Relaxed structures from a DFT study of an O vacancy in a stack of amorphous ZrO2 between TiN(001) electrodes

They can include metastable forms and reference structures, such as a clean host or a free molecule. Learned potentials proposed many of the starting structures, and made any amorphous part.

A periodic cell (N65O103Ti65Zr52, net moment 0.9 μB), relaxed in HSE06:
285
Lattice="10.79 0 0 0 10.79 0 -0.0182 1.309 27.4217" pbc="T T T"
N 3.255 1.688 0.047
N 4.071 8.348 0.001
N 5.742 0.033 0.109
Ti 7.785 0.411 0.119
Ti 1.272 1.251 0.119
Ti 5.234 2.009 0.088
Ti 9.561 2.984 0.062
N 0.775 3.331 0.092
Ti 2.729 3.781 0.066
Ti 7.005 4.618 0.056
Ti 0.343 5.4 0.099
N 2.421 5.813 0.134
Ti 4.499 6.298 0.106
N 6.573 6.649 0.098
Ti 8.619 6.997 0.088
Ti 2.042 7.929 0.118
Ti 6.09 8.753 0.131
Ti 10.399 9.525 0.098
N 1.59 9.98 0.146
Ti 3.672 10.409 0.091
Ti 9.892 0.819 2.077
N 5.331 2.101 2.137
Ti 7.383 2.479 2.085
N 9.479 2.916 2.117
N 2.835 3.756 2.133
Ti 4.906 4.21 2.086
N 6.988 4.583 2.113
Ti 9.038 4.987 2.064
N 8.651 7.074 2.129
Ti 4.069 8.299 2.113
Ti 8.244 9.172 2.114
N 7.822 0.435 2.163
N 1.184 1.271 2.163
Ti 3.273 1.713 2.173
Ti 0.782 3.315 2.202
N 0.343 5.41 2.15
Ti 2.438 5.808 2.204
N 4.498 6.258 2.167
Ti 6.568 6.662 2.192
Ti 10.741 7.528 2.151
N 2.004 7.907 2.182
N 6.159 8.743 2.171
N 10.315 9.569 2.151
Ti 1.564 10.009 2.227
N 3.668 10.406 2.174
Ti 5.776 10.819 2.195
Ti 7.854 0.473 4.222
Ti 1.153 1.284 4.239
N 7.402 2.514 4.207
Ti 9.462 2.948 4.246
N 4.915 4.182 4.227
Ti 7.007 4.568 4.226
N 9.06 5.013 4.238
Ti 0.312 5.415 4.238
N 6.577 6.67 4.241
Ti 8.642 7.051 4.229
N 8.244 9.158 4.242
N 9.9 0.854 4.261
N 3.255 1.695 4.271
Ti 5.349 2.088 4.258
N 0.764 3.359 4.274
Ti 2.848 3.793 4.283
N 2.421 5.843 4.251
Ti 4.511 6.298 4.254
N 10.721 7.497 4.26
Ti 2.052 7.906 4.264
N 4.09 8.331 4.27
Ti 6.131 8.771 4.263
Ti 10.316 9.57 4.258
N 1.594 9.985 4.284
Ti 3.666 10.363 4.3
N 5.756 10.821 4.268
N 1.176 1.281 6.346
Ti 7.401 2.545 6.31
N 9.482 2.948 6.349
N 2.834 3.785 6.348
N 6.995 4.596 6.309
Ti 2.402 5.849 6.316
Ti 6.611 6.674 6.292
N 8.652 7.092 6.343
Ti 10.694 7.535 6.341
Ti 1.602 10.006 6.348
Ti 5.75 10.847 6.344
N 7.831 0.449 6.364
Ti 3.24 1.692 6.387
N 5.338 2.11 6.351
Ti 0.784 3.356 6.353
Ti 4.907 4.17 6.368
Ti 9.065 5.064 6.385
N 0.345 5.433 6.352
N 4.507 6.272 6.355
N 2.017 7.93 6.399
Ti 4.122 8.358 6.421
N 6.164 8.76 6.371
Ti 8.23 9.118 6.354
N 10.317 9.58 6.379
N 3.676 10.406 6.362
Ti 9.928 0.842 6.464
Ti 7.835 0.446 8.409
Ti 1.073 1.283 8.402
N 3.256 1.673 8.412
Ti 5.466 2.079 8.381
N 7.402 2.51 8.424
Ti 9.389 2.95 8.406
Ti 2.854 3.911 8.352
Ti 6.991 4.594 8.37
Ti 0.326 5.518 8.407
Ti 4.503 6.386 8.416
N 6.589 6.703 8.374
Ti 8.603 7.106 8.415
Ti 6.187 8.76 8.437
Ti 10.349 9.519 8.438
Ti 3.684 10.274 8.388
N 0.794 3.403 8.489
N 4.915 4.212 8.492
N 9.048 5.045 8.52
N 2.427 5.864 8.453
N 10.736 7.505 8.464
Ti 2.049 7.893 8.507
N 8.247 9.146 8.484
N 1.589 10.016 8.487
N 5.775 10.83 8.515
N 9.859 0.848 8.602
N 4.123 8.338 8.567
O 9.564 3.019 10.441
O 2.964 3.59 10.4
O 6.932 4.543 10.364
Zr 3.112 1.5 10.492
O 5.176 2.111 10.53
O 4.581 6.354 10.545
O 8.62 7.034 10.484
O 1.067 1.57 10.578
O 2.26 8.015 10.596
O 6.206 8.862 10.634
O 10.133 9.53 10.65
Zr 4.956 4.395 10.706
O 3.956 10.381 10.668
O 7.871 10.969 10.718
Zr 9.894 0.921 10.823
Zr 0.879 3.837 10.822
Zr 8.828 5.049 10.86
Zr 4.217 8.219 11.348
Zr 5.916 11.085 11.255
Zr 8.175 8.742 11.389
Zr 0.832 8.656 11.853
O 1.896 5.023 12.16
O 10.352 4.363 12.444
O 3.252 1.567 12.576
O 9.627 1.656 12.723
O 7.897 4.862 12.741
O 0.667 10.489 12.686
O 5.233 4.348 12.775
O 10.232 7.648 12.755
O 5.653 9.899 12.903
O 7.55 7.522 13.013
O 2.773 8.851 13.012
O 6.241 1.533 13.051
O 4.789 7.255 13.132
O 8.604 9.909 13.258
Zr 8.95 3.357 13.655
Zr 6.35 5.958 13.718
Zr 4.588 2.627 13.759
Zr 2.441 10.859 13.755
Zr 1.221 4.793 13.905
Zr 6.85 10.659 14.324
Zr 10.086 11.181 14.334
Zr 9.056 7.884 14.44
O 2.987 3.808 14.456
O 1.136 1.177 14.724
O 1.882 6.528 14.722
Zr 3.593 7.692 14.827
O 3.955 0.896 14.867
O 8.309 1.461 14.903
O 10.561 3.464 14.906
O 10.499 9.299 15.088
O 7.768 4.072 15.161
O 4.885 6.018 15.258
O 10.083 6.197 15.368
O 7.477 6.67 15.466
O 2.49 9.601 15.545
O 5.264 3.202 15.62
O 7.737 9.177 15.562
O 4.958 8.854 16.084
O 6.128 11.43 16.073
Zr 3.804 4.583 16.225
Zr 7.114 2.489 16.393
O 1.712 4.334 16.586
Zr 4.066 10.727 16.597
O 10.466 11.477 16.608
Zr 0.398 2.592 16.745
Zr 8.686 5.252 16.688
Zr 1.008 6.293 16.802
O 3.074 6.834 16.825
Zr 6.744 8.05 16.922
Zr 0.697 9.743 16.858
O 9.133 3.129 17.161
O 10.686 7.933 17.343
O 2.637 1.428 17.482
O 6.962 4.494 17.636
O 10.361 5.275 17.944
O 8.15 6.875 17.944
O 4.215 3.934 18.093
O 2.455 9.356 18.11
O 7.367 1.824 18.293
O 5.366 7.064 18.322
O 7.569 9.316 18.433
O 4.875 11.192 18.379
O 0.225 2.807 18.768
O 1.764 6.354 18.82
Zr 3.419 7.568 18.833
O 10.713 9.83 18.814
Zr 3.698 2.203 19.014
Zr 9.376 8.19 19.039
Zr 9.002 2.689 19.316
Zr 6.196 5.368 19.259
Zr 6.709 11.004 19.323
Zr 0.62 4.95 19.798
Zr 1.653 10.067 19.955
O 5.327 1.726 20.343
O 7.59 3.955 20.262
O 9.908 6.499 20.337
O 2.278 3.494 20.379
O 8.392 1.085 20.473
O 3.598 9.202 20.452
O 2.812 11.746 20.483
O 5.06 4.324 20.567
O 3.792 6.607 20.585
O 7.172 6.534 20.663
O 10.027 3.848 20.879
O 9.084 8.957 20.926
O 1.308 8.491 21.03
O 6.137 9.988 20.963
O 0.377 11.343 20.974
Zr 3.358 4.829 21.625
O 1.449 5.788 21.551
Zr 8.612 5.245 21.651
Zr 4.425 11.039 21.757
Zr 1.371 2.118 21.865
Zr 6.063 3.014 21.87
Zr 7.011 8.318 21.938
Zr 9.462 10.863 22.04
Zr 3.223 7.944 22.147
Zr 10.535 7.631 22.162
O 5.338 7.819 22.59
O 5.687 1.328 22.828
O 2.852 1.456 22.94
O 8.335 7.013 22.899
O 4.496 3.712 22.952
O 7.502 3.995 22.995
O 10.341 1.712 23.079
O 1.886 3.785 23.1
O 10.548 9.528 23.078
O 3.674 9.705 23.129
O 7.891 10.025 23.126
O 10.227 5.587 23.171
O 3.458 6.108 23.273
O 1.483 7.655 23.434
Zr 1.437 5.652 23.942
Zr 3.26 2.738 24.607
Zr 9.099 6.404 24.8
Zr 0.182 8.796 24.945
Zr 10.201 2.112 25.142
Zr 4.753 5.775 25.12
O 7.981 1.68 25.241
Zr 7.266 3.63 25.186
O 6.901 5.734 25.234
Zr 4.007 9.725 25.192
Zr 7.96 10.339 25.166
O 9.332 4.108 25.323
O 1.314 2.548 25.421
O 5.203 3.512 25.389
O 2.834 4.886 25.388
O 4.425 7.659 25.444
O 8.816 8.417 25.403
O 10.149 10.831 25.425
O 0.314 6.635 25.482
O 2.057 9.287 25.538
O 6.057 10.016 25.469
O 3.696 11.755 25.476
N 4.858 5.518 27.326
N 9.034 6.295 27.299
N 9.917 2.142 27.362
N 7.354 3.798 27.352
N 10.734 8.797 27.407
N 8.19 10.432 27.416

A periodic cell (N65O103Ti65Zr52), relaxed in HSE06:
285
Lattice="10.79 0 0 0 10.79 0 -0.0182 1.309 27.4217" pbc="T T T"
Ti 9.562 3.001 0.049
Ti 2.765 3.803 0.05
Ti 7.013 4.615 0.049
N 4.085 8.362 0.005
N 5.754 0.058 0.117
Ti 7.793 0.448 0.123
Ti 1.284 1.283 0.11
N 3.277 1.713 0.062
Ti 5.254 2.053 0.065
N 0.79 3.358 0.087
Ti 0.36 5.417 0.072
N 2.434 5.831 0.132
Ti 4.526 6.301 0.093
N 6.587 6.668 0.103
Ti 8.627 7.038 0.089
Ti 2.058 7.938 0.116
Ti 6.098 8.767 0.131
Ti 10.411 9.562 0.092
Ti 3.688 10.438 0.067
N 1.603 10.002 0.155
Ti 9.917 0.847 2.076
N 5.346 2.114 2.133
Ti 7.4 2.5 2.11
N 9.493 2.933 2.114
N 2.852 3.77 2.13
Ti 4.921 4.209 2.109
N 7.002 4.594 2.109
Ti 9.06 4.997 2.073
N 0.36 5.427 2.142
N 8.665 7.085 2.123
Ti 4.083 8.321 2.135
Ti 8.254 9.183 2.128
N 10.331 9.582 2.149
N 7.837 0.451 2.152
N 1.201 1.288 2.168
Ti 3.282 1.722 2.185
Ti 0.8 3.339 2.2
Ti 2.45 5.82 2.2
N 4.513 6.267 2.159
Ti 6.583 6.667 2.189
Ti 10.76 7.535 2.16
N 2.022 7.92 2.179
N 6.172 8.758 2.17
Ti 1.586 10.021 2.227
N 3.683 10.419 2.171
Ti 5.775 10.84 2.194
Ti 7.875 0.473 4.209
N 7.421 2.518 4.218
Ti 9.483 2.944 4.249
N 4.934 4.183 4.236
Ti 7.027 4.571 4.221
N 9.078 5.015 4.24
Ti 0.329 5.415 4.248
N 6.595 6.671 4.244
Ti 8.655 7.054 4.209
N 8.262 9.158 4.247
N 9.916 0.856 4.262
Ti 1.168 1.288 4.256
N 3.274 1.698 4.279
Ti 5.365 2.091 4.278
N 0.78 3.36 4.273
Ti 2.864 3.794 4.286
N 2.44 5.846 4.255
Ti 4.534 6.299 4.259
N 10.737 7.498 4.258
Ti 2.068 7.908 4.254
N 4.107 8.333 4.274
Ti 6.152 8.773 4.266
Ti 10.335 9.576 4.273
N 1.613 9.988 4.284
Ti 3.683 10.367 4.309
N 5.773 10.822 4.27
Ti 7.419 2.531 6.313
N 7.013 4.584 6.322
Ti 2.423 5.845 6.323
Ti 6.631 6.666 6.3
Ti 10.715 7.516 6.334
Ti 8.256 9.118 6.342
N 7.851 0.439 6.374
N 1.198 1.273 6.356
Ti 3.263 1.683 6.396
N 5.357 2.101 6.368
N 9.502 2.937 6.364
Ti 0.805 3.354 6.353
N 2.855 3.778 6.36
Ti 4.926 4.162 6.37
Ti 9.084 5.036 6.38
N 0.365 5.422 6.361
N 4.527 6.261 6.361
N 8.674 7.078 6.354
N 2.037 7.919 6.402
Ti 4.139 8.345 6.408
N 6.185 8.749 6.374
N 10.337 9.572 6.385
Ti 1.619 9.988 6.353
N 3.698 10.398 6.371
Ti 5.782 10.838 6.357
Ti 9.938 0.842 6.462
Ti 7.879 0.438 8.443
Ti 1.094 1.279 8.403
N 3.273 1.649 8.441
Ti 5.476 2.056 8.399
N 7.423 2.491 8.428
Ti 9.423 2.93 8.44
Ti 2.865 3.884 8.37
Ti 7.021 4.581 8.396
Ti 0.336 5.489 8.418
Ti 4.526 6.361 8.429
N 6.614 6.681 8.373
Ti 8.622 7.073 8.446
Ti 6.218 8.751 8.447
Ti 10.371 9.491 8.436
Ti 3.696 10.264 8.396
N 0.811 3.388 8.492
N 4.933 4.188 8.503
N 9.071 5.023 8.529
N 2.446 5.843 8.451
N 10.755 7.486 8.459
Ti 2.069 7.874 8.534
N 8.273 9.116 8.46
N 1.611 9.999 8.484
N 5.805 10.814 8.511
N 9.896 0.828 8.625
N 4.145 8.321 8.555
O 2.98 3.569 10.402
O 6.941 4.528 10.386
O 5.19 2.074 10.549
O 9.585 2.982 10.468
O 4.596 6.317 10.508
O 8.631 6.959 10.465
Zr 3.14 1.474 10.552
O 1.089 1.577 10.577
O 2.264 7.995 10.568
O 6.253 8.824 10.592
O 10.153 9.485 10.613
O 3.979 10.363 10.622
O 7.919 10.952 10.678
Zr 4.956 4.362 10.756
Zr 9.958 0.835 10.906
Zr 0.893 3.805 10.902
Zr 8.83 4.992 10.949
Zr 4.268 8.22 11.336
Zr 5.963 11.027 11.274
Zr 8.223 8.681 11.422
Zr 0.839 8.61 11.858
O 1.921 4.829 12.286
O 10.322 4.292 12.519
O 3.215 1.48 12.636
O 0.7 10.479 12.585
O 10.132 7.647 12.67
O 9.591 1.557 12.764
O 5.24 4.209 12.781
O 7.866 4.736 12.82
O 5.529 9.751 12.804
O 6.223 1.352 13.046
O 4.767 7.14 13.024
O 7.524 7.428 12.973
O 2.757 8.79 12.97
O 8.512 9.829 13.213
Zr 8.904 3.232 13.733
Zr 6.338 5.909 13.716
Zr 4.631 2.497 13.828
Zr 2.445 10.739 13.8
Zr 1.151 4.663 14.043
Zr 9.009 7.792 14.436
Zr 9.857 11.044 14.385
O 3.006 3.606 14.48
Zr 6.493 10.482 14.477
O 1.823 6.497 14.618
Zr 3.579 7.582 14.693
O 4.215 11.36 14.822
O 1.092 0.807 14.924
O 8.091 1.326 14.934
O 10.566 3.197 14.911
O 10.495 9.205 14.996
O 4.856 5.895 15.148
O 10.083 6.063 15.332
O 7.925 3.867 15.357
O 7.484 6.55 15.426
O 7.755 9.123 15.502
O 2.513 9.402 15.515
O 5.121 8.813 15.578
O 5.325 3.054 15.656
Zr 3.752 4.522 16.163
O 1.607 4.406 16.309
O 6.149 11.214 16.478
O 10.121 11.382 16.524
Zr 7.151 2.352 16.608
Zr 0.993 6.361 16.74
O 3.122 6.762 16.71
Zr 0.695 9.895 16.724
Zr 4.062 10.377 16.7
Zr 0.389 2.411 16.79
Zr 8.703 5.197 16.762
Zr 6.66 8.12 16.957
O 10.65 7.988 17.262
O 1.888 0.962 17.535
O 9.291 2.964 17.523
O 6.992 4.315 17.666
O 3.882 3.773 17.985
O 10.398 5.355 17.952
O 8.083 6.787 17.972
O 2.535 9.23 18.041
O 5.399 6.812 18.116
O 7.638 9.26 18.373
O 4.338 11.488 18.357
O 7.394 1.612 18.563
O 1.002 3.118 18.618
O 1.834 6.404 18.738
Zr 3.571 7.518 18.658
O 10.716 9.838 18.743
Zr 6.223 10.764 18.916
Zr 3.032 2.294 18.951
Zr 9.371 8.221 18.97
Zr 6.433 5.44 19.249
Zr 9.008 2.502 19.675
Zr 1.672 10.095 19.719
Zr 0.736 5.06 19.759
O 7.825 4.113 20.221
O 9.96 6.582 20.36
O 10.389 1.187 20.537
O 4.74 1.944 20.46
O 2.34 3.679 20.543
O 3.869 6.79 20.517
O 3.546 9.518 20.54
O 2.226 1.056 20.562
O 5.277 4.506 20.594
O 7.267 6.682 20.651
O 6.161 10.037 20.73
O 10.26 3.853 20.939
O 9.085 9.118 20.876
O 1.235 8.688 20.992
O 7.912 1.656 21.222
Zr 3.532 4.955 21.614
O 1.604 5.984 21.567
Zr 6.138 2.857 21.728
Zr 8.67 5.364 21.668
Zr 1.088 2.381 21.846
Zr 4.089 11.267 21.774
Zr 6.941 8.467 21.857
Zr 3.135 8.08 22.049
Zr 9.267 10.974 21.968
Zr 10.491 7.813 22.143
O 5.277 7.998 22.541
O 5.521 1.355 22.84
O 2.7 1.601 22.913
O 8.328 7.126 22.887
O 4.528 3.841 23.003
O 7.489 4.076 22.978
O 10.358 1.724 23.116
O 1.786 3.888 23.143
O 10.248 5.716 23.133
O 10.451 9.708 23.073
O 7.764 10.078 23.118
O 3.536 9.782 23.174
O 3.487 6.256 23.279
O 1.435 7.817 23.401
Zr 1.468 5.778 23.876
Zr 3.254 2.782 24.531
Zr 9.105 6.495 24.767
Zr 0.184 8.895 24.913
Zr 7.274 3.683 25.049
Zr 4.748 5.789 25.006
Zr 4.012 9.75 25.135
Zr 7.948 10.383 25.134
O 7.978 1.726 25.237
Zr 10.216 2.159 25.155
O 6.907 5.768 25.234
O 9.33 4.15 25.309
O 1.33 2.569 25.45
O 5.235 3.553 25.416
O 2.86 4.938 25.363
O 8.822 8.482 25.41
O 0.319 6.713 25.455
O 4.462 7.664 25.472
O 6.06 10.043 25.498
O 10.143 10.882 25.459
O 3.702 11.783 25.463
O 2.075 9.306 25.566
N 7.371 3.817 27.343
N 4.874 5.538 27.335
N 9.045 6.329 27.302
N 9.927 2.169 27.37
N 10.744 8.829 27.418
N 8.194 10.465 27.417
